Relaxed structures from a DFT study of Hf(HN(CH3)2)(N(CH3)2)2(NH2) adsorbed on Hf/N-terminated HfN(100)

They can include metastable forms and reference structures, such as a clean host or a free molecule. Learned potentials proposed many of the starting structures, and made any amorphous part.

A slab (C6H21Hf61N64), relaxed in rev-vdW-DF2 with the first 60 atoms held:
152
Lattice="13.205 0 0 -6.2141 11.6514 0 0 0 27.5" pbc="T T F"
N 0.01 0 6
Hf 8.166 0.388 6
N 3.117 0.777 6
Hf 11.273 1.165 6
N 6.224 1.554 6
Hf 1.175 1.942 6
N 9.331 2.33 6
Hf 4.282 2.719 6
N -0.767 3.107 6
Hf 7.389 3.495 6
N 2.34 3.884 6
Hf 10.496 4.272 6
N 5.447 4.661 6
Hf 0.398 5.049 6
N 8.554 5.437 6
Hf 3.505 5.826 6
N -1.544 6.214 6
Hf 6.613 6.603 6
N 1.563 6.991 6
Hf -3.485 7.379 6
N 4.671 7.768 6
Hf -0.378 8.156 6
N 7.778 8.544 6
Hf 2.729 8.933 6
N -2.32 9.321 6
Hf 5.836 9.71 6
N 0.787 10.098 6
Hf -4.262 10.486 6
N 3.894 10.875 6
Hf -1.155 11.263 6
Hf 0.01 0 8.265
N 8.166 0.388 8.265
Hf 3.117 0.777 8.265
N 11.273 1.165 8.265
Hf 6.224 1.554 8.265
N 1.175 1.942 8.265
Hf 9.331 2.33 8.265
N 4.282 2.719 8.265
Hf -0.767 3.107 8.265
N 7.389 3.495 8.265
Hf 2.34 3.884 8.265
N 10.496 4.272 8.265
Hf 5.447 4.661 8.265
N 0.398 5.049 8.265
Hf 8.554 5.437 8.265
N 3.505 5.826 8.265
Hf -1.544 6.214 8.265
N 6.613 6.603 8.265
Hf 1.563 6.991 8.265
N -3.485 7.379 8.265
Hf 4.671 7.768 8.265
N -0.378 8.156 8.265
Hf 7.778 8.544 8.265
N 2.729 8.933 8.265
Hf -2.32 9.321 8.265
N 5.836 9.71 8.265
Hf 0.787 10.098 8.265
N -4.262 10.486 8.265
Hf 3.894 10.875 8.265
N -1.155 11.263 8.265
Hf 11.25 1.156 10.529
Hf 1.176 1.943 10.526
Hf 4.295 2.711 10.528
Hf 7.393 3.465 10.532
Hf 10.487 4.251 10.533
Hf 0.399 5.049 10.521
Hf 3.505 5.825 10.526
Hf 6.614 6.603 10.526
Hf -3.485 7.379 10.527
Hf -0.364 8.174 10.532
Hf 2.725 8.957 10.529
Hf 5.825 9.716 10.53
Hf -4.261 10.484 10.526
Hf -1.127 11.273 10.533
N 0.005 0.002 10.573
N 3.124 0.774 10.569
N 6.219 1.556 10.565
N 9.333 2.329 10.561
N -0.771 3.101 10.562
N 2.345 3.881 10.567
N 5.453 4.655 10.569
N 8.552 5.426 10.566
N -1.544 6.215 10.575
N 1.567 6.997 10.562
N 4.667 7.771 10.574
N 7.776 8.545 10.559
N -2.312 9.328 10.566
N 0.788 10.098 10.563
N 3.886 10.879 10.602
Hf 8.166 0.389 10.661
Hf 3.099 0.776 12.712
Hf -0.752 3.106 12.71
Hf 2.337 3.885 12.717
Hf 5.439 4.676 12.712
Hf 8.554 5.452 12.709
Hf -1.542 6.213 12.714
Hf 1.571 6.977 12.708
Hf 4.683 7.753 12.725
Hf 7.779 8.543 12.714
Hf -2.335 9.315 12.709
Hf -6.186 11.647 12.723
N 11.32 1.176 12.789
N 4.264 2.729 12.828
N 7.386 3.521 12.813
N 10.509 4.286 12.835
N 0.398 5.049 12.847
N -0.384 8.139 12.836
N 2.74 8.887 12.787
Hf 3.948 10.842 12.844
N -1.178 11.254 12.817
N 8.152 0.398 12.873
Hf 6.193 1.573 12.855
N 1.175 1.941 12.859
Hf 9.351 2.337 12.862
N 3.506 5.825 12.858
N 6.618 6.6 12.861
N -3.479 7.375 12.856
N 5.855 9.698 12.859
Hf 0.79 10.077 12.865
N -4.258 10.483 12.861
Hf 8.256 0.353 15.018
N 6.35 1.475 15.13
N 9.353 2.346 15.216
N 0.798 10.065 15.204
H 7.763 3.758 15.339
H 11.197 1.32 15.418
H 11.345 3.114 15.398
H 1.037 7.945 15.412
H 2.565 8.905 15.388
H -1.191 10.81 15.358
H 5.526 1.013 15.53
H 6.378 2.415 15.539
H 9.39 4.455 15.532
H -1.034 9.06 15.638
C 10.719 2.256 15.745
C 1.518 8.901 15.73
C 8.757 3.57 15.766
C -0.542 10.043 15.802
H 1.501 8.861 16.847
H 10.735 2.308 16.855
H 8.669 3.534 16.873
H -0.512 10.198 16.905
H 4.311 10.195 16.85
N 2.635 11.41 17.284
H 2.019 10.593 17.373
H 10.915 0.13 17.547
C 4.004 10.937 17.599
H 7.346 1.05 18.032
H 9.015 1.66 18.185
C 8.384 0.766 18.26
H 4.048 10.498 18.612
H 8.435 0.384 19.295

A slab (C6H21Hf61N64, net moment 0.2 μB), relaxed in rev-vdW-DF2 with the first 60 atoms held:
152
Lattice="13.205 0 0 -6.2141 11.6514 0 0 0 27.5" pbc="T T F"
N 0.01 0 6
Hf 8.166 0.388 6
N 3.117 0.777 6
Hf 11.273 1.165 6
N 6.224 1.554 6
Hf 1.175 1.942 6
N 9.331 2.33 6
Hf 4.282 2.719 6
N -0.767 3.107 6
Hf 7.389 3.495 6
N 2.34 3.884 6
Hf 10.496 4.272 6
N 5.447 4.661 6
Hf 0.398 5.049 6
N 8.554 5.437 6
Hf 3.505 5.826 6
N -1.544 6.214 6
Hf 6.613 6.603 6
N 1.563 6.991 6
Hf -3.485 7.379 6
N 4.671 7.768 6
Hf -0.378 8.156 6
N 7.778 8.544 6
Hf 2.729 8.933 6
N -2.32 9.321 6
Hf 5.836 9.71 6
N 0.787 10.098 6
Hf -4.262 10.486 6
N 3.894 10.875 6
Hf -1.155 11.263 6
Hf 0.01 0 8.265
N 8.166 0.388 8.265
Hf 3.117 0.777 8.265
N 11.273 1.165 8.265
Hf 6.224 1.554 8.265
N 1.175 1.942 8.265
Hf 9.331 2.33 8.265
N 4.282 2.719 8.265
Hf -0.767 3.107 8.265
N 7.389 3.495 8.265
Hf 2.34 3.884 8.265
N 10.496 4.272 8.265
Hf 5.447 4.661 8.265
N 0.398 5.049 8.265
Hf 8.554 5.437 8.265
N 3.505 5.826 8.265
Hf -1.544 6.214 8.265
N 6.613 6.603 8.265
Hf 1.563 6.991 8.265
N -3.485 7.379 8.265
Hf 4.671 7.768 8.265
N -0.378 8.156 8.265
Hf 7.778 8.544 8.265
N 2.729 8.933 8.265
Hf -2.32 9.321 8.265
N 5.836 9.71 8.265
Hf 0.787 10.098 8.265
N -4.262 10.486 8.265
Hf 3.894 10.875 8.265
N -1.155 11.263 8.265
Hf 8.169 0.388 10.524
Hf 11.28 1.18 10.529
Hf 1.167 1.967 10.529
Hf 4.262 2.728 10.535
Hf 7.391 3.488 10.525
Hf 10.52 4.279 10.53
Hf 3.476 5.817 10.539
Hf 6.611 6.605 10.526
Hf -3.471 7.365 10.531
Hf -0.375 8.126 10.53
Hf 2.718 8.915 10.534
Hf 5.835 9.711 10.522
Hf -4.269 10.483 10.524
Hf -1.152 11.26 10.525
N 0.011 0.008 10.569
N 3.113 0.777 10.562
N 6.217 1.555 10.567
N 9.337 2.336 10.579
N -0.76 3.12 10.603
N 2.34 3.88 10.562
N 5.441 4.662 10.564
N 8.556 5.432 10.567
N -1.547 6.211 10.566
N 1.562 6.992 10.561
N 4.664 7.761 10.561
N 7.783 8.539 10.568
N -2.317 9.314 10.568
N 0.784 10.087 10.56
N 3.892 10.872 10.566
Hf 0.403 5.051 10.666
Hf 3.117 0.758 12.707
Hf 6.225 1.547 12.715
Hf 9.314 2.321 12.735
Hf 5.46 4.658 12.704
Hf 8.541 5.434 12.71
Hf 4.687 7.773 12.707
Hf 7.774 8.543 12.718
Hf -2.329 9.331 12.708
Hf 0.785 10.117 12.706
Hf 3.894 10.877 12.712
Hf 6.999 11.63 12.719
N 1.183 1.899 12.784
N 4.306 2.698 12.835
Hf -0.799 3.056 12.848
N 10.46 4.261 12.805
N 3.542 5.833 12.826
N -3.504 7.384 12.834
N -0.393 8.176 12.799
N 2.74 8.952 12.836
N 8.167 0.384 12.858
N 11.265 1.151 12.853
N 7.385 3.491 12.854
Hf 2.366 3.849 12.855
N 0.412 5.063 12.881
Hf -1.575 6.217 12.868
N 6.611 6.6 12.856
Hf 1.573 7.027 12.855
N 5.833 9.707 12.855
N -4.265 10.482 12.858
N -1.156 11.256 12.856
Hf 0.481 4.977 15.019
N -1.512 5.98 15.146
N 2.364 3.663 15.226
N 1.383 7.089 15.169
H -0.414 8.232 15.249
H 4.112 4.885 15.311
H -2.278 5.325 15.344
H 2.783 1.562 15.354
H 1.044 2.003 15.397
H 3.417 6.513 15.357
H 1.073 9.162 15.541
H 4.398 3.15 15.578
C 2.049 2.322 15.721
H -1.704 6.824 15.699
C 0.573 8.181 15.72
H 3.103 8.239 15.653
C 3.692 3.981 15.773
C 2.705 7.214 15.802
H 2.123 2.263 16.833
H 0.453 8.093 16.822
H 11.297 3.345 16.898
H 3.672 4.141 16.873
H 2.67 7.039 16.899
H 0.441 3.216 17.207
N 0.011 4.147 17.232
C -1.395 3.965 17.646
H -1.888 4.945 17.692
H 1.821 4.998 17.93
C 0.759 4.964 18.21
H 0.36 5.989 18.203
H -1.46 3.485 18.639
H 0.672 4.563 19.235

A slab (C6H21Hf61N64), relaxed in rev-vdW-DF2 with the first 60 atoms held:
152
Lattice="13.205 0 0 -6.2141 11.6514 0 0 0 27.5" pbc="T T F"
N 0.01 0 6
Hf 8.166 0.388 6
N 3.117 0.777 6
Hf 11.273 1.165 6
N 6.224 1.554 6
Hf 1.175 1.942 6
N 9.331 2.33 6
Hf 4.282 2.719 6
N -0.767 3.107 6
Hf 7.389 3.495 6
N 2.34 3.884 6
Hf 10.496 4.272 6
N 5.447 4.661 6
Hf 0.398 5.049 6
N 8.554 5.437 6
Hf 3.505 5.826 6
N -1.544 6.214 6
Hf 6.613 6.603 6
N 1.563 6.991 6
Hf -3.485 7.379 6
N 4.671 7.768 6
Hf -0.378 8.156 6
N 7.778 8.544 6
Hf 2.729 8.933 6
N -2.32 9.321 6
Hf 5.836 9.71 6
N 0.787 10.098 6
Hf -4.262 10.486 6
N 3.894 10.875 6
Hf -1.155 11.263 6
Hf 0.01 0 8.265
N 8.166 0.388 8.265
Hf 3.117 0.777 8.265
N 11.273 1.165 8.265
Hf 6.224 1.554 8.265
N 1.175 1.942 8.265
Hf 9.331 2.33 8.265
N 4.282 2.719 8.265
Hf -0.767 3.107 8.265
N 7.389 3.495 8.265
Hf 2.34 3.884 8.265
N 10.496 4.272 8.265
Hf 5.447 4.661 8.265
N 0.398 5.049 8.265
Hf 8.554 5.437 8.265
N 3.505 5.826 8.265
Hf -1.544 6.214 8.265
N 6.613 6.603 8.265
Hf 1.563 6.991 8.265
N -3.485 7.379 8.265
Hf 4.671 7.768 8.265
N -0.378 8.156 8.265
Hf 7.778 8.544 8.265
N 2.729 8.933 8.265
Hf -2.32 9.321 8.265
N 5.836 9.71 8.265
Hf 0.787 10.098 8.265
N -4.262 10.486 8.265
Hf 3.894 10.875 8.265
N -1.155 11.263 8.265
Hf 8.173 0.39 10.525
Hf 11.275 1.163 10.524
Hf 1.186 1.96 10.535
Hf 4.276 2.749 10.54
Hf 7.371 3.509 10.535
Hf 10.501 4.271 10.525
Hf 0.427 5.06 10.53
Hf 6.587 6.597 10.529
Hf -3.486 7.386 10.524
Hf -0.359 8.149 10.531
Hf 2.734 8.909 10.53
Hf 5.826 9.696 10.529
Hf -4.264 10.487 10.522
Hf -1.158 11.264 10.526
N 0.011 0.003 10.566
N 3.12 0.786 10.561
N 6.22 1.558 10.564
N 9.326 2.336 10.567
N -0.758 3.114 10.561
N 2.339 3.885 10.561
N 5.45 4.663 10.562
N 8.552 5.441 10.562
N -1.536 6.215 10.568
N 1.565 6.995 10.566
N 4.663 7.756 10.602
N 7.771 8.54 10.569
N -2.313 9.319 10.568
N 0.792 10.099 10.567
N 3.891 10.867 10.578
Hf 3.506 5.821 10.666
Hf 3.119 0.76 12.707
Hf 6.232 1.544 12.704
Hf 9.337 2.333 12.715
Hf -0.784 3.1 12.706
Hf 8.571 5.446 12.707
Hf -1.557 6.218 12.708
Hf 7.796 8.556 12.719
Hf -2.321 9.325 12.718
Hf 0.783 10.111 12.71
Hf 3.894 10.894 12.735
Hf -6.206 11.65 12.712
N 1.164 1.923 12.837
N 4.293 2.683 12.827
N 7.419 3.485 12.835
N 0.374 5.053 12.799
N 6.653 6.617 12.784
Hf 4.701 7.821 12.847
N -0.392 8.17 12.834
N 2.721 8.97 12.805
N 8.167 0.395 12.854
N 11.277 1.167 12.858
Hf 2.313 3.858 12.855
N 10.502 4.276 12.856
Hf 5.49 4.654 12.855
N 3.499 5.807 12.881
Hf 1.546 7.017 12.867
N -3.483 7.384 12.858
N 5.844 9.723 12.853
N -4.261 10.49 12.855
N -1.154 11.266 12.856
Hf 3.607 5.788 15.018
N 1.783 7.073 15.146
N 2.169 3.998 15.169
N 5.654 4.748 15.227
H 0.314 5.044 15.25
H 5.405 2.63 15.315
H 2 8.057 15.343
H 3.638 2.477 15.36
H 7.703 5.377 15.351
H 6.49 6.698 15.397
H 0.194 3.293 15.538
H 7.069 3.199 15.578
H 1.969 1.939 15.659
C 0.824 4.197 15.719
C 6.686 5.662 15.721
H 0.948 6.846 15.698
C 2.684 2.775 15.805
C 6.003 3.428 15.774
H 0.844 4.341 16.821
H 6.775 5.625 16.832
H 2.823 2.892 16.901
H 5.856 3.373 16.875
H 3.912 8.671 16.89
N 4.118 6.601 17.228
H 5.142 6.665 17.202
C 3.612 7.926 17.641
H 2.516 7.894 17.691
H 4.229 4.606 17.929
H 2.663 5.421 18.201
C 3.755 5.556 18.208
H 4.007 8.214 18.632
H 4.066 5.826 19.233
